Relaxed structures from a DFT study of the aqueous cleavage of the Si-N bond of Si(NHSiH3)(OH)2-NHSiH3 (a cluster model of silicon nitride) by water; 3 further explicit waters

They can include metastable forms and fragments. Learned potentials proposed many of the starting structures.

The reactants' complex (18 H, 2 N, 6 O and 3 Si atoms, singlet), relaxed in B3LYP-D4 in a continuum of water:
29
pbc="F F F"
O 1.547 -0.222 0.75
Si 0.034 -0.573 0.197
O -0.567 0.716 -0.648
N -1.145 -0.807 1.413
Si -2.69 -0.045 1.614
N 0.233 -1.99 -0.741
Si -0.944 -3.222 -1.047
O 0.941 1.277 -2.804
O 3.173 0.402 -1.45
O -0.377 3.154 0.673
O 1.735 2.111 2.07
H 1.648 0.618 1.279
H -0.091 0.937 -1.495
H -0.923 -1.514 2.114
H -3.382 -0.734 2.731
H -3.517 -0.154 0.386
H -2.576 1.399 1.944
H 1.155 -2.144 -1.149
H -0.527 -3.978 -2.253
H -1.087 -4.185 0.078
H -2.278 -2.612 -1.278
H 0.757 0.708 -3.567
H 1.803 0.956 -2.441
H 3.595 -0.398 -1.798
H 2.708 0.111 -0.632
H -0.529 2.321 0.168
H -1.175 3.259 1.215
H 1.513 2.031 3.011
H 0.965 2.58 1.66

The products' complex (18 H, 2 N, 6 O and 3 Si atoms, singlet), relaxed in B3LYP-D4 in a continuum of water:
29
pbc="F F F"
O 1.003 0.598 -0.379
Si 0.24 -0.439 0.636
O -1.237 0.047 1.121
N -0.005 -1.96 -0.097
Si -1.42 -2.963 -0.126
N 0.427 0.505 -3.033
Si -0.041 -1.075 -3.63
O -1.153 2.461 2.314
O 0.664 1.308 4.086
O 0.613 3.269 0.314
O 1.185 -0.47 2
H 0.773 0.547 -1.365
H 1.294 0.871 -3.436
H 0.813 -2.369 -0.551
H -1.783 -3.47 1.224
H -1.126 -4.119 -1.007
H -2.598 -2.231 -0.654
H -0.288 1.228 -3.148
H -0.173 -1.126 -5.111
H 0.999 -2.047 -3.22
H -1.348 -1.415 -3.026
H -1.303 0.933 1.573
H -0.543 2.873 1.658
H -0.561 2.17 3.046
H 0.264 0.828 4.826
H 0.842 2.352 0.037
H 1.443 3.648 0.64
H 0.875 0.617 3.418
H 2.143 -0.573 1.893

An intermediate (18 H, 2 N, 6 O and 3 Si atoms, singlet), relaxed in B3LYP-D4 in a continuum of water:
29
pbc="F F F"
O -0.298 1.236 -1.269
Si 0.197 0.662 0.33
O 1.679 0.122 -0.353
N 0.005 2.276 0.951
Si -0.276 3.691 0.011
N -1.169 -0.513 0.32
Si -2.539 -0.226 -0.733
O -0.068 -2.802 -0.232
O 1.243 -2.609 1.975
O 0.664 -0.006 1.94
O 1.565 -1.97 -2.069
H 0.214 0.883 -2.008
H 2.258 -0.293 0.302
H 0.087 2.415 1.956
H 0.765 3.963 -1.016
H -1.599 3.748 -0.665
H -0.242 4.84 0.965
H -1.454 -0.786 1.264
H -3.62 -1.125 -0.234
H -2.255 -0.627 -2.13
H -3.078 1.154 -0.694
H -0.571 -1.862 -0.06
H 0.56 -2.609 -1.01
H 2.204 -2.722 1.908
H 0.517 -2.879 0.606
H 1.09 -1.618 2.029
H 1.332 0.519 2.402
H 1.658 -1.11 -1.581
H 1.131 -1.751 -2.908

An intermediate (18 H, 2 N, 6 O and 3 Si atoms, singlet), relaxed in B3LYP-D4 in a continuum of water:
29
pbc="F F F"
O 2.141 -0.403 -1.307
Si 0.68 -0.372 -0.477
O -0.08 1.097 -0.237
N -0.231 -1.834 -0.283
Si -0.482 -2.699 1.19
N -0.113 -0.198 -2.381
Si 0.063 1.422 -3.139
O 0.152 2.689 1.978
O 0.475 0.445 3.51
O -2.839 0.896 -0.324
O 1.371 -0.416 1.127
H 2.925 -0.37 -0.741
H -1.111 -0.433 -2.335
H -0.753 -2.203 -1.076
H -1.128 -1.883 2.252
H 0.768 -3.259 1.768
H -1.388 -3.836 0.876
H 0.31 -0.926 -2.966
H 0.107 1.224 -4.609
H -1.123 2.223 -2.783
H 1.316 2.057 -2.694
H 0.106 1.619 0.582
H 0.973 3.201 2.028
H 0.249 1.981 2.662
H -0.366 0.007 3.71
H -1.858 0.983 -0.284
H -3.014 0.013 0.033
H 0.776 0.042 2.653
H 2.074 -1.066 1.269

An intermediate (18 H, 2 N, 6 O and 3 Si atoms, singlet), relaxed in B3LYP-D4 in a continuum of water:
29
pbc="F F F"
O -0.507 -2.4 -0.261
Si 0.008 -0.807 -0.283
O -1.026 0.365 0.033
N 1.704 -0.523 -0.47
Si 2.967 -0.526 0.71
N -0.306 -0.625 -2.269
Si -0.541 1.105 -2.735
O -0.422 2.479 1.358
O -0.137 0.733 3.383
O -3.59 0.007 -0.419
O 0.407 -1.135 1.646
H -0.642 -2.846 -1.107
H -1.168 -1.138 -2.493
H 2.04 -0.312 -1.408
H 3.204 -1.85 1.342
H 2.776 0.467 1.797
H 4.209 -0.155 -0.021
H 0.42 -1.079 -2.836
H -0.264 1.186 -4.19
H -1.94 1.486 -2.482
H 0.435 1.938 -2.01
H -0.632 1.663 0.78
H 0.436 2.803 1.048
H -0.246 1.486 2.738
H -0.999 0.64 3.818
H -2.607 0.128 -0.236
H -3.889 -0.626 0.249
H 0.135 -0.449 2.341
H 0.177 -2.017 1.978
